Relaxed surfaces of GaLiMg4F12 (I41md)

Miller indices refer to the conventional cell with roughly a = 6.5 Å, c = 18.2 Å. A slab's termination, or an adsorbate's site, needn't be the most stable one. Unless it was free, the lattice is the bulk crystal's, which may come from another functional.

A (100) slab (96 F, 8 Ga, 8 Li and 32 Mg atoms), relaxed in r2SCAN:
144
Lattice="6.5229 0 0 0 18.1301 0 0 0 26.7563" pbc="T T F"
F 3.261 13.552 7.032
F 3.261 1.479 7.059
F 3.261 16.51 7.101
F 3.261 4.555 7.203
F 3.261 7.675 7.185
F 3.261 10.454 7.222
Li 3.261 12.173 8.096
Mg 3.261 2.946 8.211
Mg 3.261 14.989 8.219
Mg 3.261 18.056 8.175
Mg 3.261 6.059 8.315
F 1.277 0.036 8.353
F 5.246 0.036 8.353
F 1.238 3.019 8.369
F 5.285 3.019 8.369
F 1.242 6.056 8.372
F 5.281 6.056 8.372
F 1.235 9.055 8.398
Ga 3.261 9.086 8.384
F 5.288 9.055 8.398
F 1.186 12.156 8.384
F 5.337 12.156 8.384
F 1.216 14.934 8.387
F 5.307 14.934 8.387
Mg 0 1.444 8.541
Li 0 16.735 8.509
Mg 0 4.499 8.65
Mg 0 10.603 8.643
Ga 0 13.601 8.631
Mg 0 7.513 8.706
F 3.261 7.633 9.635
F 3.261 1.554 9.674
F 3.261 13.617 9.705
F 3.261 16.584 9.656
F 3.261 4.606 9.788
F 3.261 10.36 9.752
F 0 1.443 10.495
F 0 4.598 10.524
F 0 10.538 10.537
F 0 13.551 10.503
F 0 16.718 10.499
F 0 7.502 10.593
Mg 3.261 1.568 11.594
Mg 3.261 13.539 11.618
Mg 3.261 16.561 11.572
Ga 0 0.038 11.733
F 1.944 0.016 11.675
F 4.579 0.016 11.675
F 2.024 3.145 11.719
F 4.499 3.145 11.719
Ga 3.261 4.585 11.688
Li 3.261 7.649 11.719
Mg 3.261 10.476 11.735
F 1.959 12.015 11.725
F 4.564 12.015 11.725
F 1.94 15.086 11.681
F 4.583 15.086 11.681
F 2.001 5.968 11.791
F 4.522 5.968 11.791
F 1.927 9.059 11.792
F 4.596 9.059 11.792
Mg 0 15.16 11.788
Li 0 3.126 11.858
Mg 0 5.969 11.917
Mg 0 9.011 11.915
Mg 0 12.013 11.875
F 0 1.412 12.999
F 0 16.74 12.97
F 0 13.609 13.09
F 0 4.523 13.18
F 0 7.505 13.188
F 0 10.559 13.177
F 3.261 1.494 13.58
F 3.261 13.589 13.576
F 3.261 16.57 13.569
F 3.261 4.544 13.667
F 3.261 7.675 13.786
F 3.261 10.477 13.757
Mg 3.261 15.034 14.84
Mg 3.261 18.076 14.841
Mg 3.261 2.947 14.881
Li 3.261 12.191 14.898
Mg 0 1.411 15.022
F 1.303 2.95 15.031
F 5.22 2.95 15.031
Mg 3.261 6.095 14.969
Ga 3.261 9.103 15.023
F 1.238 12.21 15.037
F 5.285 12.21 15.037
F 1.261 15.033 14.965
F 5.262 15.033 14.965
Li 0 16.714 15.037
F 1.334 18.124 14.965
F 5.189 18.124 14.965
Mg 0 4.473 15.138
F 1.321 6.021 15.075
F 5.202 6.021 15.075
F 1.317 9.081 15.081
F 5.205 9.081 15.081
Ga 0 13.65 15.069
Mg 0 7.496 15.184
Mg 0 10.633 15.162
F 3.261 1.473 16.219
F 3.261 13.663 16.232
F 3.261 16.567 16.163
F 3.261 4.486 16.253
F 3.261 7.653 16.258
F 3.261 10.508 16.261
F 0 1.295 17.004
F 0 13.671 16.968
F 0 4.552 17.052
F 0 7.519 17.101
F 0 10.62 17.083
F 0 16.698 17.121
Mg 3.261 1.538 18.113
Ga 3.261 4.536 18.125
Mg 3.261 13.564 18.106
Mg 3.261 16.578 18.051
Li 3.261 7.67 18.248
Mg 3.261 10.509 18.215
Ga 0 0.021 18.372
F 2.076 3.091 18.373
F 4.447 3.091 18.373
F 2.045 5.869 18.37
F 4.477 5.869 18.37
F 1.984 9.101 18.404
F 4.539 9.101 18.404
F 2.024 12.084 18.387
F 4.499 12.084 18.387
Mg 0 15.124 18.441
F 2.019 15.121 18.384
F 4.504 15.121 18.384
F 2.027 18.12 18.359
F 4.496 18.12 18.359
Mg 0 5.924 18.538
Mg 0 12.011 18.545
Mg 0 8.991 18.582
Li 0 3.108 18.661
F 0 1.389 19.534
F 0 13.62 19.553
F 0 16.74 19.571
F 0 4.487 19.725
F 0 7.445 19.655
F 0 10.545 19.697

A (110) slab (72 F, 6 Ga, 6 Li and 24 Mg atoms), relaxed in r2SCAN:
108
Lattice="9.2247 0 0 -4.6124 9.0651 0 0 0 27.7262" pbc="T T F"
F 6.385 0.016 7.089
F 1.602 2.981 7.118
F 1.685 5.996 7.054
F 1.343 0.041 7.156
F 6.197 3.13 7.15
F 6.129 5.871 7.186
Li -2.603 7.646 7.906
Mg 2.215 7.502 8.047
Mg 2.179 1.437 8.063
Mg 6.876 1.524 8.088
Mg 2.198 4.487 8.087
Ga 6.824 4.543 8.167
F -1.343 3.105 8.848
F 3.336 0.086 8.86
F 3.316 3.026 8.921
F -1.298 5.826 8.898
F 3.33 6.051 8.922
F 7.933 0.014 9.003
F 5.565 1.521 9.498
F 0.983 4.54 9.549
F 0.914 7.486 9.488
F 0.929 1.441 9.601
F 5.543 4.513 9.552
F -3.696 7.651 9.583
Mg -0.041 9.014 10.342
Ga -0.002 0.035 10.408
Mg 4.559 2.952 10.418
Li -0.008 3.116 10.419
Mg -0.023 5.956 10.411
Mg 4.575 6.096 10.411
F 8.297 1.413 11.277
F 3.612 1.478 11.285
F -1 4.532 11.312
F 3.624 4.543 11.307
F -0.985 7.507 11.259
F 3.7 7.66 11.258
F 5.914 0.012 11.763
F 5.939 2.965 11.817
F 5.94 6.015 11.803
F -3.279 9.062 11.824
F 1.387 3.124 11.874
F 1.362 5.952 11.863
Mg 6.884 1.422 12.695
Mg 2.279 1.547 12.714
Mg 6.884 4.471 12.717
Ga 2.275 4.565 12.719
Mg -2.335 7.487 12.702
Li 2.266 7.663 12.696
F 7.838 0.007 13.621
F -1.403 2.961 13.612
F 3.173 3.121 13.561
F 3.181 5.939 13.588
F -1.382 6.023 13.608
F -1.389 9.059 13.608
F 5.487 1.406 14.138
F 0.924 1.49 14.118
F 0.917 4.527 14.118
F 5.532 4.54 14.105
F -3.709 7.494 14.114
F 0.866 7.654 14.165
Ga 4.581 0.033 15.008
Mg -0.029 2.955 15.024
Li 4.572 3.13 15.03
Mg 4.577 5.955 15.031
Mg -0.027 6.079 15.012
Mg 4.578 9.004 15.009
F 3.668 1.419 15.863
F 8.246 1.482 15.923
F -0.973 4.529 15.903
F 3.633 7.497 15.909
F -0.92 7.656 15.852
F 3.608 4.544 15.963
F 5.93 0.01 16.42
F 5.991 5.945 16.449
F 1.306 6.01 16.441
F -3.307 9.064 16.414
F 1.321 2.974 16.467
F 6.006 3.128 16.468
Mg 2.283 1.424 17.315
Mg 6.881 1.564 17.315
Ga -2.309 4.567 17.318
Mg 2.253 7.484 17.308
Li -2.314 7.649 17.307
Mg 2.265 4.481 17.384
F -1.39 3.118 18.143
F -1.377 5.974 18.125
F 3.29 0.007 18.177
F 3.22 2.954 18.238
F 3.259 6.054 18.228
F 3.237 9.045 18.175
F 5.627 4.547 18.724
F 1.009 1.293 18.829
F 5.636 1.518 18.805
F 1.01 7.559 18.806
F 1.03 4.618 18.866
F -3.649 7.638 18.878
Ga 9.13 0.01 19.559
Mg 4.57 6.057 19.638
Mg -0.108 9.02 19.639
Mg 4.521 2.97 19.679
Mg -0.128 5.97 19.663
Li -0.297 3.113 19.82
F 8.435 1.338 20.54
F 4.079 4.549 20.637
F -0.963 4.573 20.57
F -0.704 7.514 20.608
F 3.891 7.662 20.576
F 3.991 1.463 20.672

A (101) slab (48 F, 4 Ga, 4 Li and 16 Mg atoms), relaxed in r2SCAN with the first 27 atoms held:
72
Lattice="6.5229 0 0 -3.2614 9.6339 0 0 0 27.043" pbc="T T F"
F 0 4.723 11.25
Mg 3.261 1.457 11.484
F 3.261 7.889 11.642
Li 0 2.94 12.018
F 2.029 2.937 12.017
F 4.494 2.937 12.017
F 0 7.497 12.278
Ga 3.261 4.292 12.504
F 0 0.901 12.617
Mg 0 5.609 12.978
F 2.008 5.59 12.971
F 4.515 5.59 12.971
F 3.261 0.743 13.298
Li 3.261 7.205 13.552
F 0 3.825 13.745
F -1.935 8.539 14.032
Mg 0 8.479 14.01
F 1.935 8.539 14.032
F 3.261 3.602 14.331
Mg 0 0.24 14.512
F 0 6.618 14.72
F 1.298 1.688 15.033
Mg 3.261 1.68 15.031
F 5.225 1.688 15.033
Mg 0 3.11 15.545
F 3.261 6.515 15.461
F 0 9.488 15.769
F 3.261 2.905 7.158
F 1.286 1.18 7.703
F 5.237 1.18 7.703
Li 3.261 9.499 7.708
Mg 3.261 1.181 7.984
F 3.261 5.88 8.229
Mg 0 2.474 8.435
F 0 9.027 8.617
F -1.235 3.99 8.722
F 1.235 3.99 8.722
Mg 3.261 4.029 8.71
F 3.261 8.73 9.326
Mg 0 5.328 9.508
F 3.261 2.189 9.647
F -1.276 6.791 9.823
F 1.276 6.791 9.823
Mg 3.261 6.784 9.922
F 0 1.717 10.203
Mg 0 8.197 10.403
F 3.261 4.909 10.628
F 1.94 0.024 10.932
F 4.583 0.024 10.932
Ga 0 0.007 11.035
F -1.318 4.554 16.024
F 1.318 4.554 16.024
Mg 3.261 4.657 16.146
F 3.261 9.106 16.326
Mg 0 5.896 16.688
F 3.261 2.691 16.751
F -1.267 7.435 17.174
F 1.267 7.435 17.174
Ga 3.261 7.453 17.19
F 0 2.415 17.33
Mg 0 8.889 17.585
F 3.261 5.698 17.779
F 2.077 0.654 18.316
F 4.446 0.654 18.316
F 0 5.123 18.419
Ga 3.261 2.123 18.565
Li 0 0.57 18.676
F 3.261 8.323 18.77
Mg 0 3.313 19.036
F 1.985 3.235 19.153
F 4.538 3.235 19.153
F 0 1.722 20.017

A (116) slab (120 F, 10 Ga, 10 Li and 40 Mg atoms), relaxed in r2SCAN with the first 60 atoms held:
180
Lattice="9.2247 0 0 0 16.5421 0 0 0 26.1641" pbc="T T F"
F 6.032 5.926 11.243
F 5.499 14.197 11.243
F 6.001 0.465 11.267
F 0.938 3.273 11.309
F 5.538 3.257 11.307
F 1.377 6.007 11.29
F 5.53 8.736 11.267
F 1.369 11.544 11.309
F 5.993 11.528 11.307
F 0.929 14.278 11.29
F 1.435 0.51 11.421
F 0.871 8.782 11.421
F 7.805 4.443 12.215
F 3.726 12.714 12.215
F 3.687 1.709 12.321
F 8.287 1.705 12.337
F 3.235 4.453 12.307
F 3.695 7.2 12.273
F 3.244 9.976 12.337
F 7.844 9.98 12.321
F 8.296 12.724 12.307
F 7.836 15.471 12.273
F 8.353 7.324 12.376
F 3.177 15.595 12.376
Mg 6.919 0.525 13.033
Mg 0 3.267 13.01
Mg 2.306 6.035 13.027
Mg 4.612 8.796 13.033
Mg 2.306 11.538 13.01
Mg 0 14.306 13.027
Ga 2.306 0.571 13.103
Mg 4.612 3.332 13.11
Ga 0 8.842 13.103
Mg 6.919 11.603 13.11
Li 6.919 6.125 13.165
Li 4.612 14.396 13.165
F 1.42 2.068 13.771
F 5.99 2.149 13.817
F 0.918 4.878 13.794
F 1.381 7.67 13.834
F 5.981 7.686 13.837
F 0.887 10.339 13.771
F 5.541 10.42 13.817
F 1.388 13.149 13.794
F 0.925 15.941 13.834
F 5.55 15.957 13.837
F 5.484 4.923 13.949
F 6.047 13.194 13.949
F 3.193 0.585 14.743
F 8.338 8.856 14.743
F 7.847 0.595 14.835
F 8.307 3.342 14.8
F 3.231 6.122 14.849
F 3.684 8.866 14.835
F 3.224 11.613 14.8
F 8.299 14.393 14.849
F 3.741 3.466 14.904
F 7.856 6.118 14.864
F 7.79 11.737 14.904
F 3.675 14.389 14.864
F 3.472 1.208 7.168
F 3.707 4.042 7.184
F 2.872 6.881 7.157
F 8.059 9.479 7.168
F 7.824 12.313 7.184
F 8.659 15.152 7.157
F 8.244 3.901 7.263
F 7.94 6.689 7.308
F 3.287 12.172 7.263
F 3.591 14.96 7.308
F 7.868 1.141 7.38
F 3.662 9.412 7.38
Mg 2.609 2.731 7.906
Li 4.225 5.573 7.947
Mg 8.922 11.002 7.906
Li 7.306 13.844 7.947
Mg 9.123 5.398 8.007
Mg 6.986 8.165 8.011
Mg 2.408 13.669 8.007
Mg 4.545 16.436 8.011
Ga 9.149 0.012 8.127
Mg 7.018 2.732 8.101
Ga 2.382 8.283 8.127
Mg 4.513 11.003 8.101
F 1.051 1.456 8.301
F 1.255 9.727 8.301
F 1.388 4.282 8.647
F 0.918 12.553 8.647
F 5.554 1.595 8.737
F 5.431 7.193 8.66
F 5.977 9.866 8.737
F 6.1 15.464 8.66
F 0.926 7.129 8.797
F 1.38 15.4 8.797
F 6.08 4.334 8.916
F 5.451 12.605 8.916
F 3.702 0.04 9.804
F 8.408 0.098 9.81
F 3.229 2.782 9.78
F 3.605 5.625 9.775
F 8.317 5.553 9.843
F 7.829 8.311 9.804
F 3.123 8.369 9.81
F 8.302 11.053 9.78
F 3.214 13.824 9.843
F 7.926 13.896 9.775
F 7.834 2.886 9.901
F 3.697 11.157 9.901
Mg 4.639 1.632 10.494
Mg 2.281 4.39 10.473
Mg 4.621 7.123 10.462
Mg 6.892 9.903 10.494
Mg 0.025 12.661 10.473
Mg 6.91 15.394 10.462
Ga 6.918 4.417 10.578
Mg 0.006 7.189 10.581
Ga 4.613 12.688 10.578
Mg 2.301 15.46 10.581
Li 9.204 1.713 10.724
Li 2.327 9.984 10.724
Mg 6.926 2.18 15.561
Li 2.353 2.278 15.643
Mg 9.215 4.938 15.554
Ga 4.616 4.992 15.646
Mg 2.336 7.719 15.62
Mg 6.93 7.683 15.557
Mg 4.605 10.451 15.561
Li 9.178 10.549 15.643
Mg 2.316 13.21 15.554
Ga 6.915 13.263 15.646
Mg 4.601 15.954 15.557
Mg 9.195 15.991 15.62
F 0.949 1.062 16.289
F 5.496 1.057 16.299
F 1.342 3.766 16.313
F 6.027 3.836 16.305
F 0.96 6.546 16.319
F 5.502 6.488 16.326
F 1.357 9.333 16.289
F 6.035 9.328 16.299
F 0.964 12.037 16.313
F 5.504 12.107 16.305
F 1.346 14.817 16.319
F 6.029 14.759 16.326
F 3.698 4.917 17.262
F 7.833 13.188 17.262
F 7.902 2.265 17.392
F 8.368 4.992 17.365
F 7.855 7.789 17.368
F 3.152 7.988 17.444
F 3.629 10.536 17.392
F 3.163 13.263 17.365
F 3.676 16.06 17.368
F 8.379 16.26 17.444
F 3.112 2.254 17.659
F 8.419 10.525 17.659
Ga 0.183 1.172 17.964
Mg 2.152 3.91 18.032
Ga 2.123 9.443 17.964
Mg 0.154 12.181 18.032
Mg 4.701 1.215 18.104
Mg 6.864 3.966 18.135
Mg 0.076 6.635 18.071
Mg 6.83 9.486 18.104
Mg 4.667 12.237 18.135
Mg 2.23 14.906 18.071
Li 5.285 6.747 18.436
Li 6.246 15.018 18.436
F 5.573 2.769 18.769
F 0.966 8.265 18.801
F 5.958 11.04 18.769
F 1.34 16.536 18.801
F 0.752 2.626 18.869
F 1.329 5.407 18.857
F 1.554 10.897 18.869
F 0.977 13.678 18.857
F 5.801 0.05 19.028
F 6.385 5.494 19.034
F 5.73 8.321 19.028
F 5.146 13.765 19.034
